Relaxed structures: Pnma GeS(100) on P42/mnm TiO2(100)

4 cells of GeS(100) on 5 of TiO2(100), with [001] along [010]; the film is strained by +4.0% and +2.6% in the plane and −1.7% along its normal. The learned potential PET-MAD placed the film on the substrate, for up to three pairs of terminations. DFT then relaxed up to 6 Å on each side of the interface, with the rest of the substrate held and the rest of the film rigid, and the same atoms of each slab alone.

The interface (40 Ge, 80 O, 40 S and 40 Ti atoms), relaxed in r2SCAN+rVV10:
200
Lattice="0 4.5875 0 -14.787 0 0 0 0 57.6" pbc="T T F"
O -11.831 1.715 6.783
O -8.874 1.715 6.783
O -5.917 1.715 6.783
O -2.959 1.715 6.783
O -0.002 1.715 6.783
Ti -13.312 2.211 7.758
Ti -10.354 2.211 7.758
Ti -7.397 2.211 7.758
Ti -4.44 2.211 7.758
Ti -1.482 2.211 7.758
O -14.784 3.413 8.54
O -11.827 3.413 8.54
O -8.87 3.413 8.54
O -5.912 3.413 8.54
O -2.955 3.413 8.54
O -13.307 1.005 9.126
O -10.35 1.005 9.126
O -7.393 1.005 9.126
O -4.435 1.005 9.126
O -1.478 1.005 9.126
Ti -11.839 4.555 9.999
Ti -8.882 4.555 9.999
Ti -5.924 4.555 9.999
Ti -2.967 4.555 9.999
Ti -0.01 4.555 9.999
O -13.309 3.74 10.894
O -10.352 3.74 10.894
O -7.394 3.74 10.894
O -4.437 3.74 10.894
O -1.479 3.74 10.894
O -11.829 1.45 11.408
O -8.872 1.45 11.408
O -5.914 1.45 11.408
O -2.957 1.45 11.408
O 0 1.45 11.408
Ti -13.308 2.294 12.313
Ti -10.351 2.294 12.313
Ti -7.394 2.294 12.313
Ti -4.436 2.294 12.313
Ti -1.479 2.294 12.313
O -11.83 3.192 13.211
O -8.872 3.192 13.211
O -5.915 3.192 13.211
O -2.957 3.192 13.211
O 0 3.192 13.211
O -13.308 0.898 13.709
O -10.351 0.898 13.709
O -7.394 0.898 13.709
O -4.436 0.898 13.709
O -1.479 0.898 13.709
Ti -11.83 0 14.607
Ti -8.872 0 14.607
Ti -5.915 0 14.607
Ti -2.957 0 14.607
Ti 0 0 14.607
O -13.308 3.689 15.505
O -10.351 3.689 15.505
O -7.394 3.689 15.505
O -4.436 3.689 15.505
O -1.479 3.689 15.505
O -11.83 1.396 16.003
O -8.872 1.396 16.003
O -5.915 1.396 16.003
O -2.957 1.396 16.003
O 0 1.396 16.003
Ti -13.308 2.294 16.9
Ti -10.351 2.294 16.9
Ti -7.394 2.294 16.9
Ti -4.436 2.294 16.9
Ti -1.479 2.294 16.9
O -11.83 3.192 17.798
O -8.872 3.192 17.798
O -5.915 3.192 17.798
O -2.957 3.192 17.798
O 0 3.192 17.798
O -13.308 0.898 18.296
O -10.351 0.898 18.296
O -7.394 0.898 18.296
O -4.436 0.898 18.296
O -1.479 0.898 18.296
Ti -11.83 0 19.194
Ti -8.872 0 19.194
Ti -5.915 0 19.194
Ti -2.957 0 19.194
Ti 0 0 19.194
O -13.309 3.73 20.096
O -10.351 3.729 20.094
O -7.392 3.731 20.096
O -4.435 3.734 20.1
O -1.48 3.734 20.1
O -11.831 1.432 20.618
O -8.871 1.432 20.618
O -5.913 1.437 20.619
O -2.957 1.441 20.62
O -0.002 1.437 20.619
Ti -13.31 2.273 21.502
Ti -10.351 2.272 21.499
Ti -7.391 2.274 21.502
Ti -4.435 2.275 21.508
Ti -1.48 2.275 21.507
O -11.83 3.31 22.36
O -8.872 3.31 22.361
O -5.914 3.311 22.375
O -2.957 3.312 22.386
O -0.001 3.311 22.374
O -13.309 1.119 22.967
O -10.351 1.119 22.966
O -7.392 1.119 22.967
O -4.434 1.117 22.966
O -1.48 1.117 22.966
Ti -14.78 4.523 23.743
Ti -11.826 4.516 23.732
Ti -8.876 4.516 23.733
Ti -5.921 4.523 23.744
Ti -2.957 4.526 23.753
O -13.3 3.992 24.708
O -10.351 3.979 24.699
O -7.402 3.993 24.709
O -4.442 4.024 24.735
O -1.472 4.022 24.734
Ge -12.172 3.011 27.43
Ge -8.482 3.011 27.429
Ge -4.784 2.988 27.418
Ge -1.082 2.988 27.42
S -14.031 4.585 27.74
S -6.623 4.584 27.737
S -2.933 4.57 27.716
S -10.327 0.012 27.761
S -12.182 2.307 29.742
S -8.471 2.307 29.742
S -4.775 2.293 29.746
S -1.093 2.293 29.747
Ge -14.03 0.719 30.044
Ge -6.623 0.718 30.042
Ge -2.934 0.705 30.03
Ge -10.326 0.732 30.057
Ge -12.177 4.078 32.596
Ge -8.48 4.078 32.596
Ge -4.784 4.078 32.596
Ge -1.087 4.078 32.596
S -14.025 2.504 32.918
S -10.329 2.504 32.918
S -6.632 2.504 32.918
S -2.935 2.504 32.918
S -12.175 0.203 34.924
S -8.478 0.203 34.924
S -4.782 0.203 34.924
S -1.085 0.203 34.924
Ge -14.024 1.784 35.24
Ge -10.327 1.784 35.24
Ge -6.63 1.784 35.24
Ge -2.933 1.784 35.24
Ge -12.178 3.056 37.773
Ge -8.481 3.056 37.773
Ge -4.784 3.056 37.773
Ge -1.088 3.056 37.773
S -14.026 0.053 38.094
S -10.329 0.053 38.094
S -6.633 0.053 38.094
S -2.936 0.053 38.094
S -12.177 2.343 40.096
S -8.48 2.343 40.096
S -4.783 2.343 40.096
S -1.087 2.343 40.096
Ge -14.025 0.778 40.416
Ge -10.328 0.778 40.416
Ge -6.631 0.778 40.416
Ge -2.935 0.778 40.416
Ge -12.177 4.078 42.936
Ge -8.48 4.078 42.936
Ge -4.784 4.078 42.936
Ge -1.087 4.078 42.936
S -14.025 2.504 43.258
S -10.329 2.504 43.258
S -6.632 2.504 43.258
S -2.935 2.504 43.258
S -12.175 0.203 45.264
S -8.478 0.203 45.264
S -4.782 0.203 45.264
S -1.085 0.203 45.264
Ge -14.024 1.784 45.581
Ge -10.327 1.784 45.581
Ge -6.63 1.784 45.581
Ge -2.933 1.784 45.581
Ge -12.171 2.953 48.198
Ge -8.474 2.953 48.198
Ge -4.778 2.953 48.198
Ge -1.081 2.953 48.198
S -14.019 4.531 48.519
S -10.322 4.531 48.519
S -6.626 4.531 48.519
S -2.929 4.531 48.519
S -12.172 2.22 50.493
S -8.475 2.22 50.493
S -4.778 2.22 50.493
S -1.081 2.22 50.493
Ge -14.024 0.637 50.817
Ge -10.327 0.637 50.817
Ge -6.63 0.637 50.817
Ge -2.933 0.637 50.817

The strained slab of Pnma GeS(100) alone (40 Ge and 40 S atoms), relaxed in r2SCAN+rVV10:
80
Lattice="0 4.5875 0 -14.787 0 0 0 0 38.4" pbc="T T F"
Ge -12.18 3.038 7.504
Ge -8.484 3.039 7.504
Ge -4.787 3.038 7.504
Ge -1.09 3.038 7.503
S -14.028 0.032 7.799
S -10.332 0.033 7.799
S -6.635 0.032 7.8
S -2.939 0.032 7.8
S -12.18 2.345 9.804
S -8.484 2.344 9.803
S -4.786 2.345 9.803
S -1.09 2.344 9.802
Ge -14.028 0.759 10.107
Ge -10.332 0.759 10.107
Ge -6.635 0.76 10.108
Ge -2.938 0.759 10.108
Ge -12.181 4.161 12.707
Ge -8.484 4.161 12.707
Ge -4.787 4.161 12.707
Ge -1.091 4.161 12.707
S -14.029 2.587 13.029
S -10.332 2.587 13.029
S -6.636 2.587 13.029
S -2.939 2.587 13.029
S -12.179 0.286 15.035
S -8.482 0.286 15.035
S -4.785 0.286 15.035
S -1.089 0.286 15.035
Ge -14.027 1.867 15.352
Ge -10.331 1.867 15.352
Ge -6.634 1.867 15.352
Ge -2.937 1.867 15.352
Ge -12.182 3.139 17.885
Ge -8.485 3.139 17.885
Ge -4.788 3.139 17.885
Ge -1.091 3.139 17.885
S -14.03 0.136 18.206
S -10.333 0.136 18.206
S -6.636 0.136 18.206
S -2.94 0.136 18.206
S -12.181 2.426 20.208
S -8.484 2.426 20.208
S -4.787 2.426 20.208
S -1.091 2.426 20.208
Ge -14.029 0.861 20.527
Ge -10.332 0.861 20.527
Ge -6.635 0.861 20.527
Ge -2.939 0.861 20.527
Ge -12.181 4.161 23.047
Ge -8.484 4.161 23.047
Ge -4.787 4.161 23.047
Ge -1.091 4.161 23.047
S -14.029 2.587 23.369
S -10.332 2.587 23.369
S -6.636 2.587 23.369
S -2.939 2.587 23.369
S -12.179 0.286 25.375
S -8.482 0.286 25.375
S -4.785 0.286 25.375
S -1.089 0.286 25.375
Ge -14.027 1.867 25.692
Ge -10.331 1.867 25.692
Ge -6.634 1.867 25.692
Ge -2.937 1.867 25.692
Ge -12.175 3.036 28.31
Ge -8.478 3.036 28.31
Ge -4.781 3.036 28.31
Ge -1.085 3.036 28.31
S -14.023 0.026 28.63
S -10.326 0.026 28.63
S -6.63 0.026 28.63
S -2.933 0.026 28.63
S -12.175 2.303 30.605
S -8.479 2.303 30.605
S -4.782 2.303 30.605
S -1.085 2.303 30.605
Ge -14.028 0.72 30.928
Ge -10.331 0.72 30.928
Ge -6.634 0.72 30.928
Ge -2.937 0.72 30.928
